Relaxed structures: P63/mmc Mg(10-11) on Fm-3m Co2MnSn(110)

4 cells of Mg(10-11) on 3 of Co2MnSn(110), with [01-1-1] along [1-1-2]; the film is strained by +4.9% and −4.0% in the plane and +0.2% along its normal. The learned potential PET-MAD placed the film on the substrate, for up to three pairs of terminations. DFT then relaxed up to 6 Å on each side of the interface, with the rest of the substrate held and the rest of the film rigid, and the same atoms of each slab alone.

The interface (Co36Mg40Mn18Sn18), relaxed in r2SCAN+rVV10:
112
Lattice="4.197 5.9354 0 -8.394 5.9354 0 0 0 35.84" pbc="T T F"
Co 0 1.484 6.554
Mn -2.098 2.968 6.554
Mn 2.099 2.968 6.554
Co -4.197 4.452 6.554
Co 0 4.452 6.554
Sn -6.295 5.935 6.554
Sn -2.099 5.935 6.554
Sn 2.099 5.935 6.554
Co -4.197 7.419 6.554
Co 0 7.419 6.554
Mn -2.099 8.903 6.554
Co -4.197 10.387 6.554
Mn 0 0 8.653
Co -2.099 1.484 8.653
Sn -4.197 2.968 8.653
Sn 0 2.968 8.653
Co -6.296 4.452 8.653
Co -2.099 4.452 8.653
Co 2.098 4.452 8.653
Mn -4.197 5.935 8.653
Mn 0 5.935 8.653
Co -6.296 7.419 8.653
Co -2.099 7.419 8.653
Sn -4.197 8.903 8.653
Co 0 1.484 10.751
Mn -2.098 2.968 10.751
Mn 2.099 2.968 10.751
Co -4.197 4.452 10.751
Co 0 4.452 10.751
Sn -6.295 5.935 10.751
Sn -2.099 5.935 10.751
Sn 2.099 5.935 10.751
Co -4.197 7.419 10.751
Co 0 7.419 10.751
Mn -2.099 8.903 10.751
Co -4.197 10.387 10.751
Sn -0.014 2.959 12.831
Co 2.094 4.456 12.837
Mn -4.192 5.94 12.839
Mn -0.002 5.928 12.849
Co -6.298 7.412 12.829
Sn -4.19 8.915 12.83
Sn 0.003 8.896 12.849
Co -6.287 4.447 12.857
Co -2.102 4.446 12.855
Mn 4.19 5.93 12.851
Co -2.1 7.426 12.857
Co 2.092 7.405 12.87
Mn -6.301 8.889 14.836
Co -0.006 4.409 14.94
Co -4.2 4.468 14.94
Sn -6.31 5.94 14.922
Sn -2.092 5.946 14.928
Co -4.198 7.46 14.936
Co -0.012 1.492 14.961
Mn -2.118 2.949 14.973
Sn 2.098 5.918 14.973
Co 0.005 7.401 14.969
Mn -2.083 8.903 14.986
Co -4.199 10.359 14.973
Co 2.118 4.166 16.938
Mn -4.2 6.04 16.926
Sn -4.225 3 17.026
Co -2.157 4.506 17.033
Mn 0.048 5.814 16.974
Mn 4.14 5.945 17.011
Co -6.304 7.538 17.006
Sn -0.114 2.962 17.115
Co -6.258 4.614 17.128
Sn -4.044 8.895 17.135
Co -1.994 7.249 17.228
Co 2.022 7.324 17.238
Mg 1.94 5.203 19.219
Mg -4.441 4.926 19.376
Mg -1.346 5.096 19.363
Mg -3.248 10.984 19.437
Mg -6.086 7.94 19.538
Mg 0.211 7.686 19.623
Mg -0.884 1.858 19.68
Mg -2.918 7.779 19.68
Mg 0.471 3.747 21.701
Mg -4.784 9.656 21.743
Mg -2.691 3.683 21.751
Mg -1.625 9.614 21.793
Mg -7.575 6.546 22.089
Mg -4.451 6.5 22.065
Mg -1.285 6.479 22.122
Mg 1.859 6.477 22.113
Mg -0.979 2.388 24.166
Mg -6.225 8.324 24.166
Mg -3.077 8.324 24.166
Mg 0.071 8.324 24.166
Mg -5.914 5.162 24.546
Mg -2.766 5.162 24.546
Mg 0.381 5.162 24.546
Mg 3.529 5.162 24.546
Mg 0.675 1.077 26.597
Mg -4.571 7.013 26.597
Mg -1.423 7.013 26.597
Mg 1.724 7.013 26.597
Mg -4.211 3.861 26.972
Mg -1.063 3.861 26.972
Mg 2.084 3.861 26.972
Mg -3.162 9.796 26.972
Mg -6.092 5.722 29.073
Mg -2.945 5.722 29.073
Mg 0.203 5.722 29.073
Mg 3.351 5.722 29.073
Mg -2.445 2.539 29.375
Mg 0.703 2.539 29.375
Mg -4.543 8.474 29.375
Mg -1.395 8.474 29.375

The strained slab of P63/mmc Mg(10-11) alone (Mg40), relaxed in r2SCAN+rVV10:
40
Lattice="4.197 5.9354 0 -8.394 5.9354 0 0 0 24" pbc="T T F"
Mg -4.752 4.57 6.984
Mg -1.605 4.569 6.985
Mg 1.544 4.57 6.985
Mg -3.703 10.505 6.984
Mg -1.11 1.382 7.298
Mg -6.356 7.319 7.298
Mg -3.209 7.319 7.298
Mg -0.061 7.319 7.298
Mg -2.979 3.241 9.368
Mg 0.168 3.241 9.367
Mg -5.078 9.177 9.367
Mg -1.93 9.177 9.367
Mg -7.84 6.022 9.747
Mg -4.692 6.022 9.747
Mg -1.544 6.022 9.747
Mg 1.604 6.022 9.748
Mg -1.259 1.945 11.814
Mg -6.505 7.88 11.814
Mg -3.357 7.88 11.814
Mg -0.21 7.88 11.814
Mg -6.194 4.718 12.195
Mg -3.047 4.718 12.195
Mg 0.101 4.718 12.195
Mg 3.249 4.718 12.195
Mg 0.395 0.634 14.246
Mg -4.851 6.569 14.246
Mg -1.704 6.569 14.246
Mg 1.444 6.569 14.246
Mg -4.491 3.417 14.621
Mg -1.343 3.417 14.621
Mg 1.804 3.417 14.621
Mg -3.442 9.352 14.621
Mg -6.373 5.279 16.721
Mg -3.225 5.279 16.721
Mg -0.077 5.279 16.721
Mg 3.071 5.279 16.721
Mg -2.725 2.095 17.023
Mg 0.423 2.095 17.023
Mg -4.824 8.03 17.023
Mg -1.676 8.03 17.023
